Relaxed structures from a DFT study of the reaction NH2* → NH* + H* on Mo(110) precovered with 7.1 NH per nm²

They can include metastable forms and reference structures, such as a clean host or a free molecule. Learned potentials proposed many of the starting structures, and made any amorphous part.

A slab (H8Mo64N8), relaxed in rev-vdW-DF2 with the first 32 atoms held:
80
Lattice="10.9074 0 0 -3.6358 10.2836 0 0 0 22.5" pbc="T T F"
Mo 0 0 6
Mo 2.727 0 6
Mo 5.454 0 6
Mo 8.181 0 6
Mo -0.909 2.571 6
Mo 1.818 2.571 6
Mo 4.545 2.571 6
Mo 7.272 2.571 6
Mo -1.818 5.142 6
Mo 0.909 5.142 6
Mo 3.636 5.142 6
Mo 6.363 5.142 6
Mo -2.727 7.713 6
Mo 0 7.713 6
Mo 2.727 7.713 6
Mo 5.454 7.713 6
Mo 0.909 1.285 8.226
Mo 3.636 1.285 8.226
Mo 6.363 1.285 8.226
Mo 9.089 1.285 8.226
Mo 0 3.856 8.226
Mo 2.727 3.856 8.226
Mo 5.454 3.856 8.226
Mo 8.181 3.856 8.226
Mo -0.909 6.427 8.226
Mo 1.818 6.427 8.226
Mo 4.545 6.427 8.226
Mo 7.272 6.427 8.226
Mo -1.818 8.998 8.226
Mo 0.909 8.998 8.226
Mo 3.636 8.998 8.226
Mo 6.363 8.998 8.226
Mo 5.431 0.012 10.378
Mo 1.855 2.547 10.403
Mo 7.233 2.562 10.43
Mo -1.793 5.124 10.408
Mo -0.016 7.742 10.419
Mo 2.72 0.01 10.498
Mo -0.893 2.541 10.502
Mo 4.531 2.574 10.476
Mo 0.934 5.14 10.504
Mo 6.378 5.13 10.498
Mo 3.661 5.156 10.466
Mo -2.7 7.706 10.459
Mo 2.726 7.724 10.496
Mo 5.482 7.699 10.457
Mo 4.549 10.269 10.49
Mo 7.273 10.255 10.457
Mo 6.312 1.262 12.638
Mo 8.989 1.292 12.643
Mo 3.538 1.413 12.629
Mo 0.196 3.703 12.617
Mo 7.294 6.402 12.639
Mo 1.719 6.567 12.64
Mo -1.719 8.806 12.644
Mo 0.954 9.136 12.634
Mo 3.558 9.068 12.609
Mo 0.813 1.03 12.703
Mo 5.646 3.851 12.735
Mo 8.388 3.871 12.693
Mo 2.905 4.055 12.705
Mo -0.982 6.208 12.706
Mo 4.537 6.499 12.805
Mo 6.339 8.905 12.769
N 1.86 2.541 13.744
N -0.037 7.726 13.801
N 7.243 2.605 13.895
N 10.266 0.337 13.992
N -1.055 4.585 14.036
N 5.949 5.51 13.962
N 2.986 5.662 14.004
N 4.808 8.209 14.008
H 1.864 2.539 14.774
H -0.015 7.77 14.828
H 7.242 2.556 14.92
H 10.224 0.317 15.018
H 6.088 5.505 14.979
H 2.996 5.673 15.031
H 4.768 8.258 15.032
H -1.029 4.553 15.062
